Relaxed structures from a DFT study of atomic Br adsorbed on Si-terminated tetragonal MoSi2(112) precovered with 12.1 O per nm²

They can include metastable forms and reference structures, such as a clean host or a free molecule. Learned potentials proposed many of the starting structures, and made any amorphous part.

A slab (Mo24O15Si60), relaxed in rev-vdW-DF2 with the first 48 atoms held:
99
Lattice="12.8556 0 0 -3.222 9.6417 0 0 0 25" pbc="T T F"
Si 3.178 3.18 6
Si 9.606 3.18 6
Si -0.039 6.394 6
Si 6.389 6.394 6
Si 3.172 9.608 6
Si 9.6 9.608 6
Si 5.609 2.397 6.673
Si 12.036 2.397 6.673
Si 2.392 5.611 6.673
Si 8.82 5.611 6.673
Si -0.825 8.825 6.673
Si 5.603 8.825 6.673
Mo 1.581 1.583 7.321
Mo 8.009 1.583 7.321
Mo 4.793 4.797 7.321
Mo 11.22 4.797 7.321
Mo 1.576 8.011 7.321
Mo 8.004 8.011 7.321
Si 3.982 0.769 7.968
Si 10.41 0.769 7.968
Si 0.765 3.983 7.968
Si 7.193 3.983 7.968
Si 3.977 7.197 7.968
Si 10.404 7.197 7.968
Si 3.196 3.199 8.641
Si 9.624 3.199 8.641
Si -0.02 6.413 8.641
Si 6.407 6.413 8.641
Si 3.191 9.627 8.641
Si 9.619 9.627 8.641
Mo 5.597 2.385 9.289
Mo 12.024 2.385 9.289
Mo 2.38 5.599 9.289
Mo 8.808 5.599 9.289
Mo -0.836 8.813 9.289
Mo 5.591 8.813 9.289
Si 1.57 1.571 9.937
Si 7.997 1.571 9.937
Si 4.781 4.785 9.937
Si 11.209 4.785 9.937
Si 1.564 7.999 9.937
Si 7.992 7.999 9.937
Si 4 0.787 10.609
Si 10.428 0.787 10.609
Si 0.784 4.001 10.609
Si 7.212 4.001 10.609
Si 3.995 7.215 10.609
Si 10.423 7.215 10.609
Mo 3.192 3.186 11.231
Mo 9.616 3.191 11.214
Mo -0.013 6.39 11.192
Mo 6.398 6.423 11.247
Mo 3.17 9.617 11.174
Mo 9.612 9.631 11.303
Si 5.548 8.84 11.884
Si 11.988 2.397 11.971
Si 2.378 5.565 12.022
Si 8.793 5.575 12.009
Si -0.771 8.747 12.01
Si 5.578 2.394 12.055
Si 1.687 1.609 12.51
Si 8.025 1.666 12.467
Si -1.547 4.875 12.527
Si 4.835 4.885 12.539
Si 1.667 8.058 12.48
Si 8.048 8.041 12.551
Mo -2.407 7.206 13.113
Mo 3.961 7.264 13.123
Mo 4.082 0.716 13.211
Mo 10.321 0.815 13.193
Mo 0.769 3.933 13.214
Mo 7.169 4.036 13.195
Si -3.047 9.295 14.148
Si 6.813 6.124 14.422
Si 5.592 8.894 14.359
Si -0.597 2.453 14.623
Si 9.738 2.723 14.611
Si 2.699 3.616 14.647
Si -0.623 8.954 14.623
O 3.933 9.02 14.572
O 11.898 0.763 14.738
O 8.944 4.164 14.691
O 0.613 5.719 14.783
O 5.609 7.224 14.824
Si 2.262 6.314 14.907
Si 5.418 1.942 15.002
O 3.78 2.412 15.003
O 6.522 3.078 14.991
Si 9.508 5.816 14.964
O 1.374 0.325 15.136
Si -0.908 6.493 15.056
Si 2.33 9.139 15.133
O 8.032 6.399 15.527
O 11.031 2.971 15.633
O 2.978 4.937 15.607
O 2.21 7.657 15.896
O -0.406 7.864 15.857
O 10.808 5.711 16.02
O 5.618 0.785 16.198

A slab (Mo24O15Si60), relaxed in rev-vdW-DF2 with the first 48 atoms held:
99
Lattice="12.8556 0 0 -3.222 9.6417 0 0 0 25" pbc="T T F"
Si 3.178 3.18 6
Si 9.606 3.18 6
Si -0.039 6.394 6
Si 6.389 6.394 6
Si 3.172 9.608 6
Si 9.6 9.608 6
Si 5.609 2.397 6.673
Si 12.036 2.397 6.673
Si 2.392 5.611 6.673
Si 8.82 5.611 6.673
Si -0.825 8.825 6.673
Si 5.603 8.825 6.673
Mo 1.581 1.583 7.321
Mo 8.009 1.583 7.321
Mo 4.793 4.797 7.321
Mo 11.22 4.797 7.321
Mo 1.576 8.011 7.321
Mo 8.004 8.011 7.321
Si 3.982 0.769 7.968
Si 10.41 0.769 7.968
Si 0.765 3.983 7.968
Si 7.193 3.983 7.968
Si 3.977 7.197 7.968
Si 10.404 7.197 7.968
Si 3.196 3.199 8.641
Si 9.624 3.199 8.641
Si -0.02 6.413 8.641
Si 6.407 6.413 8.641
Si 3.191 9.627 8.641
Si 9.619 9.627 8.641
Mo 5.597 2.385 9.289
Mo 12.024 2.385 9.289
Mo 2.38 5.599 9.289
Mo 8.808 5.599 9.289
Mo -0.836 8.813 9.289
Mo 5.591 8.813 9.289
Si 1.57 1.571 9.937
Si 7.997 1.571 9.937
Si 4.781 4.785 9.937
Si 11.209 4.785 9.937
Si 1.564 7.999 9.937
Si 7.992 7.999 9.937
Si 4 0.787 10.609
Si 10.428 0.787 10.609
Si 0.784 4.001 10.609
Si 7.212 4.001 10.609
Si 3.995 7.215 10.609
Si 10.423 7.215 10.609
Mo 3.19 3.203 11.211
Mo 9.63 3.179 11.206
Mo -0.015 6.41 11.188
Mo 6.409 0.001 11.308
Mo 6.381 6.399 11.316
Mo 9.603 9.616 11.277
Si 5.588 2.468 11.895
Si 5.563 8.823 11.921
Si 11.994 2.382 12.013
Si 8.883 5.537 11.959
Si 2.366 5.559 12.007
Si -0.831 8.775 11.983
Si 1.623 1.654 12.479
Si 8.089 1.665 12.541
Si -1.51 4.845 12.514
Si 1.62 8.045 12.533
Si 4.737 4.853 12.63
Si 8.074 8.049 12.584
Mo 4.019 0.779 13.118
Mo 7.264 4.063 13.096
Mo -2.388 7.176 13.121
Mo 10.369 0.763 13.202
Mo 0.79 3.947 13.164
Mo 3.933 7.26 13.207
Si 6.226 0.512 14.097
Si 7.04 6.323 14.162
O 5.214 4.219 14.285
Si -2.944 9.238 14.258
Si 5.682 8.863 14.428
Si 5.027 2.595 14.51
Si 9.925 2.766 14.51
Si 2.239 5.714 14.6
Si -0.415 8.863 14.591
O 12.07 0.821 14.719
O 8.964 4.11 14.725
O 0.506 5.507 14.766
O 5.681 7.173 14.761
O 3.991 8.966 14.777
Si -0.243 2.469 14.996
Si 9.541 5.775 14.982
O 3.537 2.25 15.149
Si -0.873 6.458 15.06
O 1.545 0.131 15.202
O 6.357 1.87 15.192
Si 2.152 3.245 15.22
O 8.073 6.395 15.488
O 11.156 3.033 15.577
O 2.74 4.683 15.84
O -0.056 7.742 15.766
O 10.823 5.763 16.064
O 0.945 2.586 16.168

A slab (BrMo24O15Si60), relaxed in rev-vdW-DF2 with the first 48 atoms held:
100
Lattice="12.8556 0 0 -3.222 9.6417 0 0 0 25" pbc="T T F"
Si 3.178 3.18 6
Si 9.606 3.18 6
Si -0.039 6.394 6
Si 6.389 6.394 6
Si 3.172 9.608 6
Si 9.6 9.608 6
Si 5.609 2.397 6.673
Si 12.036 2.397 6.673
Si 2.392 5.611 6.673
Si 8.82 5.611 6.673
Si -0.825 8.825 6.673
Si 5.603 8.825 6.673
Mo 1.581 1.583 7.321
Mo 8.009 1.583 7.321
Mo 4.793 4.797 7.321
Mo 11.22 4.797 7.321
Mo 1.576 8.011 7.321
Mo 8.004 8.011 7.321
Si 3.982 0.769 7.968
Si 10.41 0.769 7.968
Si 0.765 3.983 7.968
Si 7.193 3.983 7.968
Si 3.977 7.197 7.968
Si 10.404 7.197 7.968
Si 3.196 3.199 8.641
Si 9.624 3.199 8.641
Si -0.02 6.413 8.641
Si 6.407 6.413 8.641
Si 3.191 9.627 8.641
Si 9.619 9.627 8.641
Mo 5.597 2.385 9.289
Mo 12.024 2.385 9.289
Mo 2.38 5.599 9.289
Mo 8.808 5.599 9.289
Mo -0.836 8.813 9.289
Mo 5.591 8.813 9.289
Si 1.57 1.571 9.937
Si 7.997 1.571 9.937
Si 4.781 4.785 9.937
Si 11.209 4.785 9.937
Si 1.564 7.999 9.937
Si 7.992 7.999 9.937
Si 4 0.787 10.609
Si 10.428 0.787 10.609
Si 0.784 4.001 10.609
Si 7.212 4.001 10.609
Si 3.995 7.215 10.609
Si 10.423 7.215 10.609
Mo 3.202 3.193 11.189
Mo 9.613 3.194 11.213
Mo -0.024 6.425 11.193
Mo 6.397 6.412 11.183
Mo 3.182 9.625 11.229
Mo 9.621 9.623 11.219
Si 5.595 2.43 12.001
Si 12.014 2.377 12.038
Si 2.429 5.571 12.006
Si 8.78 5.625 11.981
Si 5.579 8.804 11.989
Si -0.817 8.804 12.123
Si 8.095 1.633 12.535
Si 1.688 1.679 12.524
Si -1.535 4.87 12.495
Si 4.874 4.912 12.533
Si 1.64 8.087 12.531
Si 8.08 8.059 12.54
Mo 0.823 3.988 13.105
Mo 7.2 4.026 13.11
Mo 10.402 7.184 13.128
Mo 10.397 0.724 13.179
Mo 4.054 0.805 13.206
Mo 3.957 7.247 13.191
Si 6.142 0.55 14.456
Si 10.043 2.686 14.598
Si 2.214 5.837 14.583
Si -2.875 9.059 14.566
O 12.233 0.783 14.666
O 9.062 4.028 14.715
O 0.501 5.526 14.696
O 4.051 8.989 14.738
O 5.663 7.085 14.776
Si 5.819 8.823 14.842
Si -0.054 2.441 14.934
O 3.946 2.649 14.851
Si 5.592 3.221 14.969
Si 2.396 3.354 15.043
Si 6.579 5.648 14.995
Si 9.466 5.732 15.013
Si -0.879 6.495 15.003
Si -0.232 9.11 14.957
O 6.337 1.799 15.539
O 11.35 2.994 15.567
O -1.695 9.546 15.616
O 8.008 6.131 15.726
O 0.064 7.694 15.745
O 2.774 4.808 15.778
O 1.259 2.531 15.979
O 5.738 4.549 15.979
O 10.828 5.777 16.012
Br 6.289 9.2 17.013

A slab (BrMo24O15Si60), relaxed in rev-vdW-DF2 with the first 48 atoms held:
100
Lattice="12.8556 0 0 -3.222 9.6417 0 0 0 25" pbc="T T F"
Si 3.178 3.18 6
Si 9.606 3.18 6
Si -0.039 6.394 6
Si 6.389 6.394 6
Si 3.172 9.608 6
Si 9.6 9.608 6
Si 5.609 2.397 6.673
Si 12.036 2.397 6.673
Si 2.392 5.611 6.673
Si 8.82 5.611 6.673
Si -0.825 8.825 6.673
Si 5.603 8.825 6.673
Mo 1.581 1.583 7.321
Mo 8.009 1.583 7.321
Mo 4.793 4.797 7.321
Mo 11.22 4.797 7.321
Mo 1.576 8.011 7.321
Mo 8.004 8.011 7.321
Si 3.982 0.769 7.968
Si 10.41 0.769 7.968
Si 0.765 3.983 7.968
Si 7.193 3.983 7.968
Si 3.977 7.197 7.968
Si 10.404 7.197 7.968
Si 3.196 3.199 8.641
Si 9.624 3.199 8.641
Si -0.02 6.413 8.641
Si 6.407 6.413 8.641
Si 3.191 9.627 8.641
Si 9.619 9.627 8.641
Mo 5.597 2.385 9.289
Mo 12.024 2.385 9.289
Mo 2.38 5.599 9.289
Mo 8.808 5.599 9.289
Mo -0.836 8.813 9.289
Mo 5.591 8.813 9.289
Si 1.57 1.571 9.937
Si 7.997 1.571 9.937
Si 4.781 4.785 9.937
Si 11.209 4.785 9.937
Si 1.564 7.999 9.937
Si 7.992 7.999 9.937
Si 4 0.787 10.609
Si 10.428 0.787 10.609
Si 0.784 4.001 10.609
Si 7.212 4.001 10.609
Si 3.995 7.215 10.609
Si 10.423 7.215 10.609
Mo 3.203 3.204 11.18
Mo 9.616 3.192 11.216
Mo -0.018 6.419 11.193
Mo 6.399 6.415 11.214
Mo 3.185 9.623 11.192
Mo 9.61 9.616 11.206
Si 5.607 2.373 11.985
Si 2.407 5.588 11.994
Si 8.805 5.598 12.011
Si 5.566 8.814 11.989
Si 12.021 2.357 12.053
Si -0.809 8.809 12.135
Si 1.737 1.644 12.493
Si 8.091 1.641 12.539
Si -1.502 4.843 12.489
Si 4.83 4.901 12.505
Si 1.649 8.109 12.555
Si 8.117 8.058 12.555
Mo 0.855 3.943 13.1
Mo 7.165 4.037 13.15
Mo 10.448 7.153 13.121
Mo 10.39 0.714 13.192
Mo 4.113 0.794 13.191
Mo 3.949 7.249 13.186
Si 5.599 2.671 14.522
Si 10.056 2.655 14.619
Si 2.256 5.777 14.564
Si 6.801 5.981 14.567
Si -2.529 9.066 14.623
O 12.456 0.712 14.71
O 9.072 3.998 14.747
O 0.548 5.431 14.688
O 3.898 2.48 14.835
O 5.668 7.181 14.754
O 3.982 8.962 14.78
Si -0.011 2.389 14.948
Si 5.724 8.956 14.869
Si 2.417 3.296 15.039
Si 9.536 5.687 14.971
Si -0.853 6.395 14.985
Si 5.849 0.281 15.09
Si 0.244 9.05 15.349
O 11.377 2.907 15.576
O 8.065 6.241 15.601
O -1.322 9.611 15.617
O 6.408 1.753 15.66
O 2.9 4.744 15.723
O 0.035 7.492 15.823
O 1.274 2.554 16.014
O 10.858 5.664 15.993
O 1.591 9.4 16.279
Br 6.19 9.282 17.046

A slab (Mo24O15Si60), relaxed in rev-vdW-DF2 with the first 48 atoms held:
99
Lattice="12.8556 0 0 -3.222 9.6417 0 0 0 25" pbc="T T F"
Si 3.178 3.18 6
Si 9.606 3.18 6
Si -0.039 6.394 6
Si 6.389 6.394 6
Si 3.172 9.608 6
Si 9.6 9.608 6
Si 5.609 2.397 6.673
Si 12.036 2.397 6.673
Si 2.392 5.611 6.673
Si 8.82 5.611 6.673
Si -0.825 8.825 6.673
Si 5.603 8.825 6.673
Mo 1.581 1.583 7.321
Mo 8.009 1.583 7.321
Mo 4.793 4.797 7.321
Mo 11.22 4.797 7.321
Mo 1.576 8.011 7.321
Mo 8.004 8.011 7.321
Si 3.982 0.769 7.968
Si 10.41 0.769 7.968
Si 0.765 3.983 7.968
Si 7.193 3.983 7.968
Si 3.977 7.197 7.968
Si 10.404 7.197 7.968
Si 3.196 3.199 8.641
Si 9.624 3.199 8.641
Si -0.02 6.413 8.641
Si 6.407 6.413 8.641
Si 3.191 9.627 8.641
Si 9.619 9.627 8.641
Mo 5.597 2.385 9.289
Mo 12.024 2.385 9.289
Mo 2.38 5.599 9.289
Mo 8.808 5.599 9.289
Mo -0.836 8.813 9.289
Mo 5.591 8.813 9.289
Si 1.57 1.571 9.937
Si 7.997 1.571 9.937
Si 4.781 4.785 9.937
Si 11.209 4.785 9.937
Si 1.564 7.999 9.937
Si 7.992 7.999 9.937
Si 4 0.787 10.609
Si 10.428 0.787 10.609
Si 0.784 4.001 10.609
Si 7.212 4.001 10.609
Si 3.995 7.215 10.609
Si 10.423 7.215 10.609
Mo 3.199 3.193 11.188
Mo 9.613 3.187 11.214
Mo -0.023 6.422 11.194
Mo 6.39 6.415 11.191
Mo 3.189 9.621 11.244
Mo 9.614 9.622 11.223
Si 5.571 8.805 11.946
Si 5.588 2.43 12.001
Si 12.012 2.375 12.025
Si 2.42 5.557 11.985
Si 8.779 5.616 11.996
Si -0.819 8.803 12.118
Si 1.688 1.675 12.524
Si -1.538 4.866 12.495
Si 4.866 4.908 12.53
Si 8.093 8.045 12.529
Si 1.634 8.085 12.527
Si 8.086 1.641 12.554
Mo 0.822 3.982 13.108
Mo 7.194 4.024 13.113
Mo 10.409 7.182 13.13
Mo 10.408 0.725 13.212
Mo 4.051 0.806 13.204
Mo 3.939 7.247 13.214
Si 6.151 0.555 14.428
Si 5.737 8.719 14.441
Si 10.071 2.711 14.597
Si 2.207 5.808 14.553
Si -2.854 9.064 14.552
O 12.249 0.787 14.669
O 9.076 4.036 14.728
O 0.5 5.521 14.697
O 4.031 8.971 14.788
Si -0.038 2.446 14.941
O 3.952 2.643 14.852
O 5.648 7.063 14.88
Si 5.606 3.202 14.975
Si 2.408 3.35 15.043
Si 6.595 5.624 15.018
Si 9.474 5.742 15.02
Si -0.874 6.499 15.005
Si -0.22 9.108 14.956
O 6.33 1.772 15.551
O 11.369 2.997 15.586
O -1.684 9.545 15.617
O 8.018 6.133 15.746
O 0.078 7.693 15.746
O 2.788 4.811 15.766
O 1.275 2.532 15.987
O 5.761 4.521 16
O 10.836 5.787 16.021
